Relaxed structures from a DFT study of SiHF2 adsorbed on Ru/Si-terminated CsCl-type RuSi(110)

They can include metastable forms and reference structures, such as a clean host or a free molecule. Learned potentials proposed many of the starting structures, and made any amorphous part.

A slab (F2HRu32Si33), relaxed in rev-vdW-DF2 with the first 32 atoms held:
68
Lattice="10.1525 0 0 -3.3842 9.5719 0 0 0 22.5" pbc="T T F"
Ru 0.846 1.196 6
Si 3.384 1.196 6
Ru 5.922 1.196 6
Si 8.46 1.196 6
Si 0 3.59 6
Ru 2.538 3.59 6
Si 5.076 3.59 6
Ru 7.614 3.59 6
Ru -0.846 5.982 6
Si 1.692 5.982 6
Ru 4.23 5.982 6
Si 6.768 5.982 6
Si -1.692 8.375 6
Ru 0.846 8.375 6
Si 3.384 8.375 6
Ru 5.922 8.375 6
Si 0 0 8.072
Ru 2.538 0 8.072
Si 5.076 0 8.072
Ru 7.614 0 8.072
Ru -0.846 2.393 8.072
Si 1.692 2.393 8.072
Ru 4.23 2.393 8.072
Si 6.768 2.393 8.072
Si -1.692 4.786 8.072
Ru 0.846 4.786 8.072
Si 3.384 4.786 8.072
Ru 5.922 4.786 8.072
Ru -2.538 7.179 8.072
Si 0 7.179 8.072
Ru 2.538 7.179 8.072
Si 5.076 7.179 8.072
Ru 0.801 1.229 10.136
Ru 5.929 1.199 10.088
Ru 2.528 3.6 10.112
Ru 7.66 3.558 10.136
Ru -0.833 5.976 10.112
Si 1.714 6.014 10.146
Ru 4.231 5.984 10.082
Ru 0.847 8.377 10.082
Ru 5.923 8.383 10.087
Si 3.398 1.19 10.18
Si 8.441 1.169 10.179
Si 0.008 3.601 10.207
Si 5.077 3.592 10.18
Si 6.757 5.993 10.18
Si -1.69 8.377 10.18
Si 3.382 8.373 10.177
Ru 4.263 2.389 12.126
Ru 5.896 4.786 12.12
Ru 2.524 7.159 12.114
Ru 7.599 7.209 12.126
Ru -0.838 9.547 12.12
Ru 4.216 9.55 12.126
Si 1.778 2.356 12.189
Ru 0.827 4.757 12.208
Si 8.397 4.854 12.189
Si 0 0.009 12.275
Si 6.777 2.397 12.275
Ru 9.303 2.389 12.308
Si 3.36 4.761 12.325
Si -0.015 7.147 12.326
Si 5.069 7.162 12.275
Si 1.678 9.56 12.275
H 9.226 2.277 14
Si 0.105 3.728 14.198
F 1.131 3.012 15.212
F -0.91 4.471 15.204

A slab (F2HRu32Si33), relaxed in rev-vdW-DF2 with the first 32 atoms held:
68
Lattice="10.1525 0 0 -3.3842 9.5719 0 0 0 22.5" pbc="T T F"
Ru 0.846 1.196 6
Si 3.384 1.196 6
Ru 5.922 1.196 6
Si 8.46 1.196 6
Si 0 3.59 6
Ru 2.538 3.59 6
Si 5.076 3.59 6
Ru 7.614 3.59 6
Ru -0.846 5.982 6
Si 1.692 5.982 6
Ru 4.23 5.982 6
Si 6.768 5.982 6
Si -1.692 8.375 6
Ru 0.846 8.375 6
Si 3.384 8.375 6
Ru 5.922 8.375 6
Si 0 0 8.072
Ru 2.538 0 8.072
Si 5.076 0 8.072
Ru 7.614 0 8.072
Ru -0.846 2.393 8.072
Si 1.692 2.393 8.072
Ru 4.23 2.393 8.072
Si 6.768 2.393 8.072
Si -1.692 4.786 8.072
Ru 0.846 4.786 8.072
Si 3.384 4.786 8.072
Ru 5.922 4.786 8.072
Ru -2.538 7.179 8.072
Si 0 7.179 8.072
Ru 2.538 7.179 8.072
Si 5.076 7.179 8.072
Ru 0.85 1.195 10.094
Ru 5.945 1.183 10.109
Ru 2.534 3.595 10.086
Ru 7.612 3.592 10.095
Ru -0.84 5.981 10.086
Ru 4.232 5.985 10.096
Ru 0.847 8.378 10.096
Ru 5.904 8.391 10.109
Si 3.38 1.195 10.183
Si 8.476 1.217 10.178
Si 0.001 3.59 10.181
Si 5.077 3.593 10.183
Si 1.689 5.978 10.187
Si 6.768 5.979 10.183
Si -1.69 8.378 10.183
Si 3.369 8.353 10.185
Ru 4.222 2.401 12.116
Ru 9.305 2.391 12.124
Ru 0.838 4.775 12.129
Ru 5.918 4.786 12.137
Ru -2.527 7.173 12.117
Ru 2.528 7.166 12.13
Ru -0.847 9.57 12.137
Ru 4.219 9.555 12.211
Si 5.076 0.028 12.251
Si 1.692 2.387 12.274
Si 6.755 2.381 12.264
Si 3.378 4.781 12.271
Si 8.455 4.783 12.272
Si -0.002 7.173 12.27
Si 5.102 7.191 12.253
Si 6.758 9.554 12.274
Si 4.105 9.391 14.613
F 3.227 8.097 15.066
F 5.549 9.141 15.303
H 6.897 0.96 15.374
